Relaxed structures: Fm-3m Pt(111) on P3121 GaAsO4(01-12)

10 cells of Pt(111) on 1 of GaAsO4(01-12), with [1-21] along [2-1-10]; the film is strained by +2.5% and +2.2% in the plane and −2.8% along its normal. The learned potential PET-MAD placed the film on the substrate, for up to three pairs of terminations. DFT then relaxed up to 6 Å on each side of the interface, with the rest of the substrate held and the rest of the film rigid, and the same atoms of each slab alone.

The interface (As18Ga18O72Pt60), relaxed in r2SCAN+rVV10:
168
Lattice="4.9258 0 0 0 14.2574 0 0 0 46.08" pbc="T T F"
O 3.5 9.54 6.89
O 4.348 3.028 7.094
O 4.255 0.207 7.634
O 1.82 7.431 7.591
O 1.969 4.442 8.07
As 2.764 8.754 8.082
As 3.611 4.113 8.206
O 4.353 5.613 8.229
O 2.089 12.904 8.207
Ga 4.755 1.777 8.441
O 4.473 11.758 8.524
Ga 1.178 6.071 8.556
As 3.688 13.233 8.614
Ga 1.285 11.439 8.915
O 1.647 9.729 9.025
O 3.76 8.214 9.39
O 3.791 2.99 9.511
O 1.172 1.303 9.618
O 3.817 13.797 10.208
O 1.324 6.549 10.337
O 1.691 11.88 10.929
O 4.203 4.917 11.081
Ga 3.58 8.741 11.102
As 1.05 1.697 11.278
O 4.439 10.4 11.442
O 1.795 3.166 11.576
As 0.291 6.144 11.598
Ga 2.761 13.332 11.606
O 1.924 9.167 11.786
O 4.407 1.822 11.864
Ga 3.562 3.468 11.973
As 1.092 10.605 11.962
O 1.708 0.421 12.18
O 4.231 7.393 12.167
O 1.287 5.69 12.87
O 3.792 12.87 13.024
O 1.329 11.101 13.566
O 3.75 4.023 13.72
O 1.768 2.32 14.424
O 4.171 9.292 14.41
Ga 1.099 6.245 14.617
As 3.555 13.366 14.628
O 4.292 0.614 14.88
As 2.742 3.58 15.004
O 1.931 7.856 14.951
Ga 0.264 10.709 15.004
O 4.292 6.546 15.128
O 1.931 13.562 15.056
Ga 1.099 0.915 15.39
As 3.555 8.052 15.38
O 1.768 4.84 15.584
O 4.171 12.126 15.598
O 3.75 3.137 16.288
O 1.329 10.317 16.442
O 3.792 8.548 16.984
O 1.287 1.47 17.138
O 1.708 6.739 17.828
O 4.231 14.025 17.841
Ga 3.562 3.692 18.035
As 1.092 10.813 18.046
O 1.829 12.319 18.298
As 0.279 1.027 18.422
O 4.394 5.303 18.369
Ga 2.727 8.156 18.422
O 1.829 3.994 18.546
O 4.394 11.009 18.474
As 1.092 5.499 18.798
Ga 3.562 12.62 18.808
O 4.231 2.288 19.002
O 1.708 9.573 19.016
O 1.287 0.585 19.705
O 3.792 7.764 19.86
O 1.329 5.995 20.401
O 3.75 13.175 20.556
O 4.171 4.187 21.245
O 1.768 11.472 21.259
Ga 1.151 1.164 21.452
As 3.55 8.222 21.462
O 4.277 9.724 21.7
As 2.745 12.711 21.819
O 1.987 2.737 21.9
Ga 0.288 5.589 21.852
O 1.934 8.432 21.889
O 4.356 1.486 21.973
Ga 1.085 10.036 22.142
As 3.611 2.969 22.303
O 4.185 7.004 22.42
O 1.833 14.003 22.418
O 3.772 12.163 23.029
O 1.479 5.321 23.227
O 1.204 10.745 23.82
O 3.892 3.451 23.901
O 4.661 0.173 24.659
Ga 3.776 12.816 24.713
As 1.283 5.818 24.823
O 1.982 1.732 24.908
O 4.407 8.913 24.857
O 4.582 6.024 25.19
O 2.09 7.254 25.175
As 0.486 10.201 25.231
O 2.082 13.15 25.275
As 1.231 0.338 25.403
Ga 3.158 3.103 25.609
O 1.856 4.526 25.801
O 4.473 11.533 25.85
Ga 3.764 7.538 25.989
O 1.823 9.971 26.217
O 0.829 0.294 27.09
Pt 4.067 3.179 27.899
Pt 1.55 4.626 28.039
Pt 4.062 5.934 28.133
Pt 1.666 1.924 28.23
Pt 1.614 7.328 28.216
Pt 4.109 8.678 28.179
Pt 1.673 10.065 28.226
Pt 4.181 11.505 28.186
Pt 3.851 0.273 28.276
Pt 1.721 12.839 28.316
Pt 0.065 4.464 30.305
Pt 2.359 0.257 30.405
Pt 4.898 1.693 30.354
Pt 2.525 3.118 30.352
Pt 2.485 5.882 30.415
Pt 0.039 10.14 30.418
Pt 2.506 11.542 30.397
Pt 4.859 13.073 30.386
Pt 0.011 7.279 30.454
Pt 2.486 8.71 30.465
Pt 0.807 0.202 32.584
Pt 3.291 1.623 32.579
Pt 0.862 3.038 32.576
Pt 3.354 4.445 32.56
Pt 0.853 5.864 32.611
Pt 3.292 7.301 32.616
Pt 0.819 8.758 32.61
Pt 3.303 10.202 32.593
Pt 0.84 11.637 32.569
Pt 3.272 13.041 32.584
Pt 4.117 0.193 34.768
Pt 1.654 1.619 34.768
Pt 4.117 3.045 34.768
Pt 1.654 4.47 34.768
Pt 4.117 5.896 34.768
Pt 1.654 7.322 34.768
Pt 4.117 8.748 34.768
Pt 1.654 10.173 34.768
Pt 4.117 11.599 34.768
Pt 1.654 13.025 34.768
Pt 2.472 0.195 36.95
Pt 0.009 1.621 36.95
Pt 2.472 3.047 36.95
Pt 0.009 4.472 36.95
Pt 2.472 5.898 36.95
Pt 0.009 7.324 36.95
Pt 2.472 8.749 36.95
Pt 0.009 10.175 36.95
Pt 2.472 11.601 36.95
Pt 0.009 13.027 36.95
Pt 0.829 0.198 39.172
Pt 3.292 1.624 39.172
Pt 0.829 3.05 39.172
Pt 3.292 4.475 39.172
Pt 0.829 5.901 39.172
Pt 3.292 7.327 39.172
Pt 0.829 8.753 39.172
Pt 3.292 10.178 39.172
Pt 0.829 11.604 39.172
Pt 3.292 13.03 39.172

The strained slab of Fm-3m Pt(111) alone (Pt60), relaxed in r2SCAN+rVV10:
60
Lattice="4.9258 0 0 0 14.2574 0 0 0 24" pbc="T T F"
Pt 4.121 0.191 6.534
Pt 1.658 1.616 6.534
Pt 4.121 3.042 6.534
Pt 1.658 4.468 6.534
Pt 4.121 5.894 6.534
Pt 1.658 7.319 6.534
Pt 4.121 8.745 6.534
Pt 1.658 10.171 6.534
Pt 4.121 11.597 6.534
Pt 1.658 13.022 6.534
Pt 2.475 0.189 8.751
Pt 0.012 1.614 8.751
Pt 2.475 3.04 8.751
Pt 0.012 4.466 8.751
Pt 2.475 5.892 8.751
Pt 0.012 7.317 8.751
Pt 2.475 8.743 8.751
Pt 0.012 10.169 8.751
Pt 2.475 11.595 8.751
Pt 0.012 13.02 8.751
Pt 0.828 0.187 10.923
Pt 3.29 1.613 10.923
Pt 0.828 3.039 10.923
Pt 3.29 4.465 10.923
Pt 0.828 5.89 10.923
Pt 3.29 7.316 10.923
Pt 0.828 8.742 10.923
Pt 3.29 10.168 10.923
Pt 0.828 11.593 10.923
Pt 3.29 13.019 10.923
Pt 4.11 0.187 13.092
Pt 1.647 1.613 13.092
Pt 4.11 3.039 13.092
Pt 1.647 4.464 13.092
Pt 4.11 5.89 13.092
Pt 1.647 7.316 13.092
Pt 4.11 8.741 13.092
Pt 1.647 10.167 13.092
Pt 4.11 11.593 13.092
Pt 1.647 13.019 13.092
Pt 2.466 0.189 15.275
Pt 0.003 1.615 15.275
Pt 2.466 3.041 15.275
Pt 0.003 4.466 15.275
Pt 2.466 5.892 15.275
Pt 0.003 7.318 15.275
Pt 2.466 8.743 15.275
Pt 0.003 10.169 15.275
Pt 2.466 11.595 15.275
Pt 0.003 13.021 15.275
Pt 0.823 0.192 17.496
Pt 3.285 1.618 17.496
Pt 0.823 3.044 17.496
Pt 3.285 4.469 17.496
Pt 0.823 5.895 17.496
Pt 3.285 7.321 17.496
Pt 0.823 8.746 17.496
Pt 3.285 10.172 17.496
Pt 0.823 11.598 17.496
Pt 3.285 13.024 17.496
